Relaxed structures from a DFT study of gaseous Ir(NH2)2; name: diamidoiridium

They can include metastable forms and fragments. An ion may have rearranged or come apart. Learned potentials proposed many of the starting structures.

The neutral form of Ir(NH2)2 (4 H, 1 Ir and 2 N atoms, doublet), relaxed in ωB97X-D3(BJ):
7
pbc="F F F"
Ir 0.205 -0.049 -0.269
N -1.216 -1.145 -0.82
H -2.061 -0.806 -1.264
H -1.365 -2.094 -0.499
N 1.311 1.122 0.694
H 1.911 0.842 1.461
H 1.215 2.131 0.696

The cation of Ir(NH2)2 (4 H, 1 Ir and 2 N atoms, charge +1, triplet), relaxed in ωB97X-D3(BJ):
7
pbc="F F F"
Ir 0.37 0.158 -0.817
N -1.071 -0.993 -0.808
H -2.027 -0.659 -0.722
H -0.984 -1.962 -0.51
N 1.166 1.034 0.597
H 1.792 0.559 1.242
H 0.754 1.863 1.017

The anion of Ir(NH2)2 (4 H, 1 Ir and 2 N atoms, charge -1, singlet), relaxed in ωB97X-D3(BJ):
7
pbc="F F F"
Ir 0 -0.001 0.002
N -1.303 -1.19 -0.72
H -2.274 -0.954 -0.894
H -1.13 -2.153 -0.985
N 1.304 1.191 0.719
H 2.274 0.955 0.893
H 1.129 2.153 0.985
